Relaxed structures from a DFT study of an O vacancy near the interface of amorphous ZrO2 on amorphous Al2O3

They can include metastable forms and reference structures, such as a clean host or a free molecule. Learned potentials proposed many of the starting structures, and made any amorphous part.

A periodic cell (Al52O157Zr40, charge +2), relaxed in r2SCAN:
249
Lattice="11 0 0 0 11 0 0 0 23.5601" pbc="T T T"
O 0.727 4.442 0.052
Zr 0.084 6.495 0.117
Zr 1.148 9.445 0.326
Zr 4.629 2.259 0.417
O 2.337 0.143 0.529
O 9.616 3.035 0.479
O 3.731 5.353 0.512
O 7.071 7.188 0.537
Zr 8.068 1.735 0.802
Zr 4.505 9.966 0.948
O 10.034 8.053 1.145
Zr 8.069 8.811 1.131
O 1.639 7.533 1.26
O 4.414 7.711 1.345
O 8.564 10.907 1.45
O 7.562 4.927 1.576
O 0.982 2.013 1.673
O 6.29 9.744 1.742
Zr 5.43 5.735 1.805
O 4.339 1.069 1.986
Zr 10.778 3.645 1.989
O 5.04 3.664 1.994
O 10.506 5.651 2.122
O 0.791 9.759 2.324
O 6.965 1.646 2.594
O 3.384 9.834 2.636
Zr 2.136 0.529 2.738
Zr 10.909 7.827 3.034
Zr 3.138 7.848 3.123
O 8.436 8.977 3.195
O 4.08 6.059 3.344
O 6.725 6.651 3.318
Zr 8.281 5.283 3.443
Zr 7.364 10.775 3.354
O 9.469 3.41 3.495
Zr 5.152 2.407 3.618
O 1.544 6.734 3.743
O 3.248 1.652 4.08
O 6.989 3.912 4.268
O 9.473 6.868 4.255
O 0.96 0.717 4.427
O 8.908 0.492 4.536
O 6.184 9.659 4.57
O 4.42 3.948 4.733
O 0.179 8.829 4.833
Zr 2.838 5.315 4.936
Zr 7.46 7.937 4.861
O 3.586 8.316 5.023
Zr 8.328 2.423 5.124
O 6.359 1.543 5.189
O 1.743 3.611 5.421
Zr 10.547 10.64 5.502
O 7.496 6.017 5.734
Zr 2.301 1.487 5.949
O 8.921 8.972 5.944
Zr 5.864 4.699 6.02
Zr 10.552 7.266 6.221
Zr 4.733 9.434 6.202
O 4.077 0.417 6.256
O 10.082 2.174 6.293
O 10.027 5.242 6.302
O 1.41 6.11 6.251
O 3.994 5.886 6.5
O 6.482 8.358 6.667
O 7.625 3.459 6.757
O 1.292 10.896 6.763
Zr 0.615 4.165 7.093
O 4.791 3.269 7.213
Zr 5.692 1.422 7.418
O 7.774 0.823 7.468
O 0.892 8.195 7.527
Zr 7.829 9.698 7.607
O 9.915 10.567 7.56
Zr 8.413 5.23 7.68
O 1.626 2.436 7.782
Zr 2.608 6.987 7.864
O 9.292 7.213 7.883
O 6.346 5.324 7.988
O 3.66 8.789 7.952
O 5.801 10.384 7.951
Zr 9.511 1.668 8.218
O 9.942 3.795 8.451
Zr 0.712 9.979 8.535
O 1.438 5.361 8.556
O 3.917 1.006 8.847
Zr 5.02 4.217 9.053
O 6.133 2.411 9.223
O 4.049 6.066 9.45
O 0.044 0.868 9.478
O 8.348 9.337 9.493
Zr 4.285 10.062 9.564
O 8.485 5.563 9.709
Zr 2.228 1.828 9.759
O 3.158 3.676 9.814
O 2.172 10.456 9.884
Zr 9.445 7.439 10.004
O 8.903 2.16 10.11
O 2.126 7.412 10.063
O 5.788 8.525 10.148
O 10.968 8.831 10.091
Zr 2.034 5.366 10.515
O 0.767 3.72 10.653
Zr 9.575 4.038 10.656
O 5.783 10.972 10.72
Zr 5.628 1.918 11.142
O 5.583 4.08 11.082
O 10.653 6.096 11.112
Zr 4.563 7.228 11.071
Zr 7.254 9.659 11.227
O 3.696 1.627 11.42
O 3.636 9.025 11.409
Zr 10.188 0.852 11.469
O 8.438 7.907 11.65
Zr 1.527 8.951 11.575
O 1.285 1.453 11.748
O 8.208 0.363 11.95
O 8.259 4.448 12.2
O 3.203 6.022 12.166
O 6.2 6.566 12.213
O 10.158 2.712 12.283
Al 6.54 4.824 12.306
O 10.958 10.129 12.318
Al 0.872 3.171 12.376
Al 2.746 1.234 12.895
Al 10.768 6.294 12.903
O 6.485 2.152 12.958
O 1.122 7.482 13.018
O 0.689 4.797 13.193
Al 7.547 7.376 13.166
O 6.913 9.124 13.188
O 2.126 10.484 13.388
Al 8.124 1.366 13.543
O 2.227 2.911 13.534
O 9.106 6.34 13.702
O 4.268 0.655 13.791
Al 2.761 6.63 13.812
O 9.823 0.752 13.867
O 6.622 4.645 14.069
Al 0.335 10.695 14.078
Al 8.409 4.566 14.172
O 3.561 8.219 14.156
Al 5.623 1.554 14.416
Al 3.59 10.039 14.428
O 8.651 2.835 14.494
O 4.387 5.888 14.642
O 7.029 0.491 14.733
Al 1.54 4.095 14.836
O 6.78 7.327 14.924
Al 6.855 9.725 14.863
O 0.864 1.212 15.083
Al 10.23 2.13 15.11
O 1.956 5.844 15.238
Al 4.916 7.555 15.194
Al 5.394 4.636 15.315
O 10.831 9.647 15.405
O 10.842 3.845 15.479
O 5.19 9.509 15.469
O 5.213 2.835 15.574
O 8.238 9.185 15.823
O 3.08 10.819 15.945
O 8.436 5.221 15.976
Al 8.213 7.318 16.097
Al 2.2 1.348 16.223
O 2.402 3.205 16.163
O 9.99 7.082 16.385
O 9.646 1.216 16.514
Al 9.339 10.414 16.547
Al 10.254 5.195 16.604
Al 0.07 8.452 16.683
O 4.322 7.35 16.859
Al 2.284 6.257 16.983
O 5.857 4.901 17.065
Al 4.366 10.308 17.165
Al 5.507 2.414 17.335
O 1.639 7.919 17.331
O 5.303 0.743 17.46
O 7.25 2.853 17.543
Al 7.647 4.662 17.503
O 0.736 5.499 17.527
O 7.365 7.169 17.685
Al 8.502 1.645 17.75
O 10.352 9.675 17.824
O 8.034 10.96 17.823
O 2.487 1.554 17.932
Al 2.53 3.396 17.953
Al 5.618 7.624 18.004
O 9.589 4.373 18.104
O 3.198 5.183 18.085
O 5.547 9.346 18.21
O 2.99 10.069 18.378
O 4.404 3.166 18.598
Al 4.911 4.982 18.633
Al 2.144 8.658 18.86
Al 6.904 10.216 18.908
O 1.164 3.537 19.129
Al 0.153 5.041 19.193
O 9.117 2.048 19.327
O 7.615 5.111 19.252
Al 2.689 0.497 19.425
O 5.33 6.58 19.374
Al 10.691 10.361 19.421
Al 8.007 6.954 19.465
O 0.856 0.615 19.717
O 9.732 6.867 19.674
O 7.645 8.825 19.743
Al 8.81 3.83 19.758
O 0.705 8.986 19.854
O 3.07 7.906 20.135
O 1.117 6.236 20.158
O 6.705 0.413 20.28
Al 0.992 2.28 20.354
O 2.743 1.974 20.477
Al 3.986 3.185 20.537
O 5.373 4.413 20.454
Al 0.013 7.556 20.598
O 9.456 10.767 20.596
Al 8.266 1.262 20.721
O 10.259 4.245 20.701
O 3.766 10.619 20.749
Al 2.703 6.293 20.941
O 7.88 3.046 21.104
Al 5.729 6.06 21.173
O 7.286 6.921 21.224
O 2.991 4.516 21.28
Al 3.976 8.872 21.346
Al 5.283 0.29 21.435
Al 7.245 8.666 21.454
O 5.069 2.21 21.576
Al 6.373 3.456 21.824
O 5.66 9.35 21.762
O 4.333 6.933 21.917
O 0.41 2.363 22.061
O 0.07 8.072 22.327
Al 9.505 10.59 22.343
O 8.417 0.962 22.503
Al 10.341 3.831 22.456
O 6.343 5.049 22.634
O 1.968 6.332 22.62
O 8.405 9.243 22.663
O 9.424 5.448 22.941
Al 2.494 4.515 23.033
O 3.113 8.896 23.015
O 0.025 10.954 23.126
O 5.151 0.381 23.225
Al 1.3 1.526 23.444
O 2.76 2.75 23.371
O 6.57 2.702 23.499
Al 7.756 5.684 23.483
Al 3.358 7.081 23.55

A periodic cell (Al52O157Zr40), relaxed in r2SCAN:
249
Lattice="11 0 0 0 11 0 0 0 23.5601" pbc="T T T"
O 0.72 4.439 0.033
Al 3.34 7.071 0.025
O 9.545 3.142 0.171
Zr 0.072 6.457 0.162
Zr 1.139 9.393 0.333
Zr 4.662 2.23 0.432
O 3.766 5.339 0.514
O 7.151 7.182 0.537
O 2.34 0.107 0.562
Zr 8.185 1.81 0.891
Zr 4.525 9.946 0.983
O 10.171 8.213 1.086
Zr 8.13 8.819 1.074
O 1.742 7.499 1.23
O 4.424 7.706 1.369
O 8.585 10.895 1.455
O 0.86 1.891 1.637
O 7.521 4.895 1.589
O 6.338 9.702 1.719
Zr 5.41 5.717 1.853
O 4.41 1.039 2.006
Zr 10.552 3.429 1.978
O 5.018 3.653 2.033
O 10.195 5.761 2.09
O 0.863 9.7 2.381
Zr 2.099 0.501 2.726
O 7.013 1.639 2.735
O 3.422 9.84 2.677
Zr 10.775 7.831 3.064
Zr 3.047 7.861 3.099
O 8.532 8.902 3.162
O 3.998 6.071 3.347
Zr 7.438 10.742 3.297
Zr 8.326 5.309 3.421
O 6.684 6.658 3.354
Zr 5.145 2.394 3.637
O 1.444 6.757 3.738
O 9.508 3.62 3.811
O 3.216 1.639 4.067
O 6.934 3.942 4.264
O 0.923 0.719 4.434
O 9.434 6.878 4.373
O 6.206 9.676 4.549
O 8.873 0.502 4.589
O 4.367 3.945 4.741
Zr 2.778 5.3 4.9
Zr 7.437 7.92 4.873
O 0.136 8.845 4.876
O 3.527 8.335 5.029
Zr 8.313 2.472 5.096
O 6.274 1.653 5.317
O 1.72 3.594 5.468
Zr 10.512 10.656 5.525
O 7.454 6.028 5.789
Zr 2.267 1.498 5.924
Zr 5.84 4.675 6.004
O 8.871 9.012 5.952
O 1.391 6.111 6.248
Zr 4.71 9.448 6.153
O 4.035 0.418 6.257
O 10.077 2.169 6.334
Zr 10.54 7.288 6.253
O 10.02 5.282 6.39
O 3.959 5.893 6.473
O 6.441 8.366 6.664
O 7.636 3.482 6.771
O 1.271 10.911 6.782
Zr 0.591 4.167 7.113
O 4.753 3.286 7.236
Zr 5.672 1.433 7.398
O 7.749 0.811 7.518
O 0.899 8.191 7.557
Zr 7.798 9.691 7.614
O 9.899 10.559 7.59
Zr 8.376 5.249 7.691
O 1.609 2.44 7.817
Zr 2.632 6.977 7.817
O 9.243 7.27 7.903
O 3.65 8.791 7.943
O 5.767 10.391 7.939
O 6.314 5.33 8.005
Zr 9.48 1.666 8.223
O 9.921 3.793 8.483
Zr 0.704 9.984 8.532
O 1.422 5.397 8.567
O 3.901 1.02 8.855
Zr 5.005 4.222 9.054
O 6.125 2.428 9.226
O 4.023 6.073 9.431
O 0.024 0.869 9.497
O 8.341 9.356 9.514
Zr 4.273 10.076 9.536
O 8.478 5.581 9.724
Zr 2.213 1.836 9.752
O 3.138 3.688 9.841
O 2.163 10.462 9.887
Zr 9.438 7.459 10.005
O 8.886 2.165 10.139
O 2.171 7.438 10.133
O 5.773 8.526 10.137
O 10.975 8.825 10.102
Zr 2.021 5.376 10.514
O 0.748 3.73 10.656
Zr 9.566 4.044 10.652
O 5.778 10.98 10.703
Zr 5.626 1.926 11.134
O 5.566 4.082 11.092
O 10.655 6.109 11.112
Zr 4.512 7.254 11.052
Zr 7.234 9.663 11.221
O 3.698 1.629 11.427
O 3.646 9.067 11.428
Zr 10.175 0.862 11.468
Zr 1.535 8.968 11.576
O 8.425 7.917 11.654
O 1.276 1.462 11.755
O 8.2 0.36 11.96
O 8.242 4.458 12.201
O 3.209 6.005 12.177
O 6.176 6.584 12.206
O 10.152 2.719 12.298
Al 6.523 4.847 12.298
O 10.947 10.135 12.319
Al 0.865 3.18 12.374
Al 2.74 1.241 12.891
Al 10.769 6.305 12.899
O 6.478 2.146 12.96
O 1.126 7.487 13.029
O 0.685 4.805 13.192
Al 7.53 7.383 13.155
O 6.898 9.131 13.187
O 2.124 10.483 13.375
Al 8.115 1.368 13.543
O 2.228 2.923 13.527
O 9.104 6.35 13.694
O 4.253 0.664 13.808
Al 2.759 6.627 13.81
O 9.812 0.749 13.877
O 6.616 4.657 14.061
Al 0.331 10.694 14.068
Al 8.402 4.569 14.15
O 3.56 8.216 14.152
Al 5.618 1.554 14.42
Al 3.584 10.033 14.414
O 8.645 2.84 14.493
O 7.027 0.494 14.736
O 4.385 5.894 14.65
Al 1.546 4.087 14.832
O 6.781 7.33 14.915
Al 6.86 9.728 14.859
O 0.872 1.211 15.061
Al 10.23 2.131 15.098
O 1.958 5.833 15.236
Al 4.92 7.559 15.189
Al 5.399 4.646 15.315
O 10.846 9.644 15.4
O 10.848 3.838 15.466
O 5.192 9.511 15.452
O 5.216 2.85 15.56
O 8.253 9.185 15.801
O 3.057 10.78 15.936
O 8.44 5.229 15.952
Al 8.226 7.313 16.076
Al 2.206 1.327 16.21
O 2.405 3.187 16.155
O 10.005 7.079 16.368
O 9.668 1.216 16.509
Al 9.35 10.414 16.539
Al 10.255 5.187 16.589
Al 0.082 8.449 16.683
O 4.346 7.375 16.855
Al 2.274 6.235 16.982
O 5.875 4.907 17.054
Al 4.378 10.283 17.141
Al 5.518 2.41 17.316
O 1.649 7.902 17.328
O 5.289 0.742 17.377
O 7.26 2.842 17.521
Al 7.662 4.651 17.483
O 0.73 5.485 17.519
Al 8.523 1.646 17.746
O 7.388 7.177 17.667
O 10.362 9.674 17.815
O 8.036 10.965 17.789
O 2.514 1.525 17.912
Al 2.566 3.368 17.948
Al 5.645 7.63 17.999
O 9.578 4.344 18.06
O 3.215 5.167 18.055
O 5.586 9.357 18.193
O 3.019 10.032 18.364
O 4.43 3.159 18.574
Al 4.929 4.98 18.632
Al 2.168 8.627 18.867
Al 6.945 10.211 18.907
O 1.184 3.515 19.105
Al 0.169 5.026 19.187
O 7.628 5.114 19.222
O 9.144 2.037 19.316
Al 2.735 0.463 19.41
O 5.339 6.582 19.354
Al 8.043 6.948 19.444
Al 10.718 10.34 19.422
O 9.774 6.845 19.641
O 0.906 0.58 19.699
Al 8.803 3.817 19.735
O 7.711 8.831 19.709
O 0.716 8.951 19.836
O 1.155 6.207 20.144
O 3.086 7.884 20.147
O 6.726 0.406 20.265
Al 1.053 2.247 20.327
O 2.803 1.956 20.427
O 5.368 4.422 20.442
Al 4.019 3.183 20.558
O 10.258 4.254 20.648
Al 0.044 7.519 20.61
O 9.481 10.767 20.571
Al 8.286 1.272 20.734
O 3.794 10.595 20.731
O 7.837 3.034 21.029
Al 2.725 6.266 20.975
Al 5.758 6.055 21.169
O 7.297 6.938 21.162
O 2.998 4.479 21.307
Al 5.306 0.27 21.434
Al 7.288 8.669 21.418
Al 4.003 8.845 21.361
O 5.099 2.202 21.589
O 5.698 9.337 21.719
Al 6.408 3.436 21.878
O 4.357 6.918 21.922
O 0.493 2.361 22.007
O 0.132 8.037 22.321
Al 9.53 10.626 22.327
Al 10.419 3.858 22.385
O 8.473 0.992 22.495
O 6.416 5.059 22.598
O 1.985 6.302 22.627
O 8.45 9.249 22.616
O 9.449 5.572 22.86
O 3.141 8.889 23.014
Al 2.489 4.488 23.075
O 0.075 10.932 23.082
O 5.119 0.341 23.213
Al 1.295 1.493 23.436
O 2.771 2.719 23.415
O 6.576 2.714 23.549
Al 7.807 5.65 23.519

A periodic cell (Al52O157Zr40), relaxed in r2SCAN:
249
Lattice="11 0 0 0 11 0 0 0 23.5601" pbc="T T T"
Al 7.728 5.673 0.002
Al 3.276 7.127 0.06
O 0.705 4.493 0.154
Zr 0.034 6.536 0.159
Zr 4.614 2.257 0.438
Zr 1.094 9.46 0.367
O 9.597 3.068 0.486
O 3.728 5.399 0.517
O 2.284 0.158 0.572
O 7.067 7.212 0.558
Zr 8.111 1.796 0.811
Zr 4.458 9.976 1.014
O 10.069 8.24 1.06
Zr 8.03 8.88 1.063
O 1.666 7.544 1.24
O 4.364 7.766 1.398
O 8.556 10.93 1.433
O 7.439 4.956 1.637
O 0.866 1.99 1.699
O 6.287 9.785 1.738
Zr 5.332 5.786 1.869
O 4.341 1.077 2.004
O 4.988 3.68 2.007
O 10.28 5.817 2.13
Zr 10.981 3.822 2.236
O 0.764 9.759 2.383
O 6.958 1.652 2.606
O 3.329 9.867 2.68
Zr 2.082 0.585 2.765
Zr 10.633 7.997 3.061
O 8.471 8.919 3.122
Zr 2.946 7.918 3.212
O 3.831 6.098 3.298
O 6.572 6.654 3.422
Zr 7.368 10.787 3.373
Zr 8.223 5.297 3.479
Zr 5.149 2.435 3.632
O 9.483 3.566 3.61
O 1.259 6.929 3.851
O 3.276 1.607 4.117
O 8.988 0.63 4.297
O 6.907 3.894 4.288
Zr 2.427 4.971 4.423
O 9.371 6.923 4.387
O 0.965 0.68 4.452
O 6.097 9.604 4.498
O 4.293 3.985 4.672
Zr 7.452 7.944 4.895
O 10.979 8.906 4.933
Zr 8.33 2.446 5.075
O 3.426 8.431 5.091
O 6.413 1.476 5.183
O 1.655 3.385 5.487
Zr 10.414 10.768 5.553
O 7.517 5.941 5.71
O 8.595 9.463 5.75
Zr 2.296 1.415 5.959
Zr 5.691 4.872 5.983
Zr 10.868 7.141 6.107
O 1.609 5.918 6.153
Zr 4.741 9.442 6.16
O 4.116 0.415 6.287
O 10.103 1.91 6.264
O 10.187 5.159 6.271
O 4.238 6.095 6.568
O 6.473 8.303 6.671
O 7.877 3.343 6.818
O 1.297 10.848 6.779
O 4.867 3.3 7.157
Zr 0.752 4.129 7.178
Zr 5.726 1.421 7.395
Zr 8.499 5.204 7.547
O 1.069 8.106 7.469
O 7.767 0.778 7.555
Zr 7.798 9.679 7.602
O 9.925 10.48 7.625
Zr 2.839 6.934 7.738
O 9.404 7.265 7.692
O 1.685 2.37 7.847
O 5.806 10.368 7.933
O 6.45 5.266 7.96
O 3.715 8.793 7.975
Zr 9.5 1.654 8.21
O 10.076 3.744 8.441
Zr 0.75 9.9 8.482
O 1.54 5.447 8.55
O 3.987 1.018 8.886
Zr 5.11 4.227 9.029
O 6.171 2.416 9.196
O 0.042 0.832 9.488
O 4.116 6.065 9.457
O 8.397 9.27 9.497
O 8.592 5.563 9.588
Zr 4.315 10.07 9.551
Zr 2.258 1.799 9.775
O 3.231 3.657 9.784
Zr 9.486 7.429 9.92
O 2.194 10.451 9.855
O 8.912 2.189 10.111
O 0.058 8.736 10.062
O 5.798 8.513 10.159
O 2.299 7.426 10.257
Zr 2.137 5.344 10.497
Zr 9.621 4.05 10.623
O 0.844 3.717 10.653
O 5.854 10.967 10.692
Zr 5.641 1.906 11.101
O 5.63 4.061 11.064
O 10.675 6.075 11.096
Zr 4.509 7.283 11.094
Zr 7.303 9.622 11.2
Zr 10.212 0.854 11.438
O 3.719 1.612 11.446
O 3.69 9.127 11.469
O 8.473 7.851 11.608
Zr 1.576 8.959 11.581
O 1.304 1.442 11.764
O 8.248 0.341 11.932
O 8.277 4.475 12.162
O 3.257 5.934 12.206
O 6.196 6.573 12.216
O 10.186 2.72 12.262
Al 6.553 4.84 12.285
O 10.963 10.12 12.298
Al 0.897 3.173 12.376
Al 2.757 1.226 12.911
O 6.495 2.119 12.931
Al 10.792 6.287 12.876
O 1.152 7.465 13.027
Al 7.577 7.357 13.133
O 0.69 4.784 13.217
O 6.981 9.108 13.175
O 2.127 10.476 13.405
Al 8.136 1.349 13.514
O 2.239 2.904 13.549
O 9.13 6.332 13.701
O 4.269 0.647 13.815
Al 2.769 6.599 13.814
O 9.829 0.747 13.87
O 6.638 4.633 14.049
Al 8.426 4.565 14.145
O 3.573 8.196 14.144
Al 0.332 10.686 14.063
Al 5.641 1.543 14.399
Al 3.598 10.022 14.427
O 8.663 2.832 14.461
O 7.046 0.477 14.718
O 4.4 5.875 14.663
Al 1.539 4.085 14.846
Al 6.87 9.708 14.844
O 6.791 7.322 14.912
O 0.866 1.203 15.084
Al 10.232 2.125 15.1
Al 4.928 7.543 15.188
Al 5.417 4.625 15.307
O 1.964 5.829 15.252
O 5.199 9.501 15.443
O 10.828 9.643 15.399
O 10.842 3.833 15.496
O 5.231 2.826 15.559
O 8.238 9.183 15.833
O 3.072 10.797 15.949
O 8.437 5.211 15.972
Al 8.21 7.314 16.092
Al 2.197 1.335 16.227
O 2.402 3.192 16.174
O 9.985 7.082 16.394
O 9.648 1.226 16.513
Al 9.331 10.425 16.544
Al 10.248 5.188 16.613
Al 0.062 8.457 16.686
O 4.32 7.362 16.851
Al 2.27 6.248 16.994
O 5.854 4.891 17.064
Al 4.349 10.307 17.173
Al 5.503 2.416 17.331
O 1.63 7.917 17.336
O 5.292 0.743 17.447
O 7.248 2.851 17.534
Al 7.644 4.659 17.506
O 0.723 5.496 17.54
O 7.354 7.161 17.675
Al 8.511 1.659 17.755
O 10.35 9.696 17.819
O 8.023 10.979 17.808
O 2.473 1.541 17.938
Al 2.523 3.384 17.968
Al 5.61 7.627 18.001
O 9.578 4.373 18.114
O 3.19 5.175 18.084
O 5.539 9.351 18.197
O 2.973 10.069 18.386
O 4.402 3.162 18.594
Al 4.902 4.98 18.64
Al 2.131 8.655 18.872
Al 6.89 10.237 18.891
O 1.147 3.536 19.14
Al 0.137 5.042 19.217
O 7.6 5.113 19.249
O 9.114 2.058 19.333
Al 2.67 0.499 19.443
O 5.307 6.586 19.363
Al 10.68 10.372 19.427
Al 7.997 6.955 19.456
O 0.842 0.627 19.743
O 9.726 6.855 19.663
O 7.655 8.845 19.697
Al 8.797 3.839 19.784
O 0.679 8.983 19.843
O 1.116 6.238 20.157
O 3.047 7.912 20.152
O 6.677 0.421 20.267
Al 0.981 2.297 20.394
O 2.733 1.99 20.472
O 5.331 4.436 20.462
Al 3.962 3.205 20.574
Al 0.001 7.549 20.603
O 9.434 10.785 20.58
Al 8.234 1.277 20.719
O 10.238 4.247 20.746
O 3.735 10.627 20.751
Al 2.685 6.3 20.988
O 7.816 3.042 21.064
Al 5.705 6.082 21.188
O 7.251 6.956 21.177
O 2.961 4.517 21.33
Al 5.253 0.291 21.443
Al 7.228 8.693 21.4
Al 3.949 8.876 21.374
O 5.052 2.22 21.589
O 5.645 9.364 21.712
Al 6.354 3.466 21.849
O 4.306 6.953 21.935
O 0.422 2.402 22.096
O 0.053 8.069 22.309
Al 9.484 10.62 22.331
O 8.395 0.985 22.491
Al 10.32 3.844 22.554
O 6.362 5.072 22.614
O 1.929 6.338 22.639
O 8.379 9.269 22.604
O 9.388 5.496 22.965
O 3.085 8.928 23.027
Al 2.462 4.537 23.101
O 0.001 10.963 23.113
O 5.077 0.363 23.224
O 2.736 2.769 23.43
Al 1.239 1.554 23.51
O 6.555 2.713 23.513

A periodic cell (Al52O157Zr40, charge +1, net moment 1 μB), relaxed in r2SCAN:
249
Lattice="11 0 0 0 11 0 0 0 23.5601" pbc="T T T"
Al 3.338 7.073 0.014
O 0.724 4.435 0.05
Zr 0.076 6.468 0.145
O 9.59 3.081 0.269
Zr 1.138 9.41 0.332
Zr 4.644 2.242 0.428
O 3.748 5.344 0.515
O 7.129 7.179 0.546
O 2.335 0.12 0.551
Zr 8.135 1.785 0.832
Zr 4.517 9.952 0.963
O 10.12 8.143 1.116
Zr 8.106 8.817 1.099
O 1.705 7.505 1.24
O 4.423 7.709 1.355
O 8.583 10.912 1.444
O 7.546 4.894 1.587
O 0.906 1.943 1.655
O 6.324 9.728 1.719
Zr 5.421 5.725 1.833
O 4.388 1.053 1.998
Zr 10.655 3.532 1.979
O 5.033 3.658 2.011
O 10.311 5.673 2.103
O 0.841 9.715 2.362
Zr 2.121 0.511 2.733
O 7.015 1.659 2.668
O 3.414 9.838 2.657
Zr 10.838 7.826 3.061
Zr 3.087 7.856 3.104
O 8.492 8.945 3.173
O 4.032 6.066 3.342
O 6.701 6.656 3.334
Zr 7.409 10.765 3.318
Zr 8.309 5.289 3.44
Zr 5.155 2.408 3.632
O 9.477 3.536 3.715
O 1.486 6.744 3.738
O 3.23 1.652 4.068
O 6.942 3.932 4.272
O 9.451 6.878 4.32
O 0.942 0.717 4.429
O 6.199 9.674 4.55
O 8.893 0.505 4.558
O 4.384 3.949 4.738
Zr 2.804 5.312 4.92
Zr 7.447 7.931 4.859
O 0.155 8.84 4.859
O 3.554 8.328 5.019
Zr 8.317 2.454 5.122
O 6.311 1.598 5.26
O 1.725 3.608 5.443
Zr 10.527 10.655 5.517
O 7.476 6.025 5.76
Zr 2.282 1.498 5.934
O 8.892 9 5.945
Zr 5.846 4.697 6.011
Zr 10.541 7.285 6.246
Zr 4.719 9.445 6.17
O 4.051 0.42 6.252
O 10.081 2.167 6.322
O 1.4 6.117 6.252
O 10.024 5.273 6.359
O 3.974 5.896 6.485
O 6.457 8.364 6.656
O 7.628 3.477 6.772
O 1.278 10.909 6.774
Zr 0.601 4.17 7.106
O 4.773 3.282 7.222
Zr 5.683 1.429 7.401
O 7.76 0.816 7.492
O 0.892 8.196 7.548
Zr 7.811 9.692 7.611
O 9.905 10.562 7.578
Zr 8.39 5.245 7.689
O 1.621 2.443 7.798
Zr 2.62 6.985 7.843
O 9.254 7.256 7.895
O 3.653 8.794 7.941
O 5.781 10.389 7.939
O 6.326 5.335 7.997
Zr 9.492 1.666 8.225
O 9.929 3.795 8.47
Zr 0.708 9.986 8.535
O 1.426 5.384 8.564
O 3.909 1.015 8.847
Zr 5.013 4.22 9.052
O 6.129 2.421 9.221
O 4.034 6.07 9.438
O 0.033 0.871 9.489
O 8.344 9.352 9.506
Zr 4.279 10.072 9.545
O 8.483 5.576 9.718
Zr 2.222 1.835 9.754
O 3.148 3.685 9.827
O 2.169 10.462 9.885
Zr 9.442 7.455 10.007
O 8.893 2.164 10.129
O 2.154 7.429 10.098
O 5.78 8.527 10.137
O 10.973 8.831 10.098
Zr 2.028 5.373 10.515
O 0.758 3.727 10.654
Zr 9.571 4.043 10.654
O 5.781 10.978 10.706
Zr 5.63 1.923 11.135
O 5.576 4.082 11.085
O 10.655 6.106 11.112
Zr 4.536 7.245 11.058
Zr 7.242 9.663 11.224
O 3.699 1.63 11.421
O 3.643 9.05 11.418
Zr 10.182 0.859 11.47
Zr 1.533 8.962 11.576
O 1.282 1.459 11.75
O 8.431 7.915 11.653
O 8.204 0.361 11.957
O 8.251 4.455 12.2
O 3.207 6.014 12.17
O 6.187 6.577 12.208
O 10.157 2.717 12.292
Al 6.531 4.838 12.301
O 10.953 10.133 12.319
Al 0.87 3.177 12.374
Al 2.745 1.238 12.89
Al 10.769 6.301 12.901
O 6.482 2.149 12.958
O 1.125 7.486 13.023
O 0.69 4.803 13.191
Al 7.537 7.38 13.16
O 6.903 9.128 13.188
O 2.126 10.483 13.38
Al 8.119 1.367 13.544
O 2.229 2.917 13.53
O 9.105 6.346 13.698
O 4.262 0.658 13.796
Al 2.76 6.629 13.809
O 9.818 0.751 13.871
O 6.618 4.65 14.064
Al 0.334 10.695 14.073
Al 8.405 4.567 14.159
O 3.562 8.216 14.153
Al 5.621 1.554 14.415
Al 3.588 10.035 14.418
O 8.648 2.837 14.493
O 4.386 5.889 14.645
O 7.027 0.492 14.735
Al 1.544 4.091 14.833
O 6.78 7.327 14.919
Al 6.858 9.726 14.861
O 0.869 1.211 15.071
Al 10.231 2.13 15.103
O 1.958 5.839 15.236
Al 4.918 7.555 15.191
Al 5.396 4.639 15.314
O 10.84 9.645 15.402
O 10.846 3.842 15.47
O 5.191 9.508 15.461
O 5.214 2.84 15.567
O 8.246 9.184 15.81
O 3.071 10.8 15.938
O 8.439 5.225 15.962
Al 8.219 7.314 16.086
Al 2.204 1.337 16.214
O 2.405 3.195 16.157
O 9.998 7.08 16.377
O 9.658 1.215 16.509
Al 9.346 10.412 16.542
Al 10.256 5.191 16.595
Al 0.076 8.449 16.683
O 4.33 7.358 16.855
Al 2.284 6.246 16.982
O 5.867 4.903 17.057
Al 4.372 10.292 17.15
Al 5.514 2.408 17.325
O 1.643 7.908 17.331
O 5.299 0.738 17.424
O 7.256 2.846 17.528
Al 7.655 4.655 17.49
O 0.736 5.489 17.52
Al 8.512 1.643 17.745
O 7.375 7.172 17.675
O 10.357 9.673 17.82
O 8.034 10.96 17.803
O 2.507 1.537 17.919
Al 2.552 3.38 17.948
Al 5.629 7.623 18.001
O 9.586 4.358 18.08
O 3.209 5.171 18.069
O 5.565 9.347 18.199
O 3.004 10.045 18.367
O 4.423 3.162 18.588
Al 4.923 4.979 18.632
Al 2.155 8.638 18.865
Al 6.922 10.213 18.903
O 1.179 3.522 19.114
Al 0.164 5.027 19.186
O 7.621 5.11 19.234
O 9.128 2.041 19.319
Al 2.717 0.474 19.412
O 5.332 6.578 19.364
Al 10.705 10.348 19.422
Al 8.023 6.95 19.454
O 0.885 0.593 19.702
Al 8.806 3.821 19.743
O 9.749 6.859 19.659
O 7.677 8.829 19.724
O 0.709 8.965 19.847
O 1.135 6.217 20.148
O 3.077 7.89 20.142
O 6.713 0.407 20.27
Al 1.032 2.256 20.335
O 2.781 1.959 20.447
Al 4.005 3.182 20.547
O 5.374 4.416 20.454
Al 0.027 7.533 20.606
O 9.471 10.771 20.585
Al 8.272 1.266 20.724
O 10.26 4.248 20.667
O 3.781 10.601 20.736
Al 2.711 6.274 20.959
O 7.859 3.038 21.065
Al 5.741 6.057 21.176
O 7.287 6.929 21.19
O 2.995 4.491 21.296
Al 5.292 0.278 21.433
Al 7.266 8.667 21.434
Al 3.988 8.853 21.356
O 5.085 2.205 21.584
O 5.678 9.34 21.745
Al 6.389 3.446 21.847
O 4.341 6.923 21.924
O 0.465 2.361 22.025
O 0.103 8.048 22.326
Al 9.516 10.609 22.335
Al 10.39 3.846 22.409
O 8.43 0.969 22.499
O 6.381 5.051 22.622
O 1.972 6.308 22.622
O 8.43 9.242 22.636
O 9.44 5.511 22.89
O 3.122 8.891 23.015
Al 2.49 4.497 23.059
O 0.047 10.941 23.109
O 5.125 0.36 23.215
Al 1.293 1.504 23.441
O 2.765 2.73 23.402
O 6.579 2.696 23.522
Al 7.787 5.656 23.509
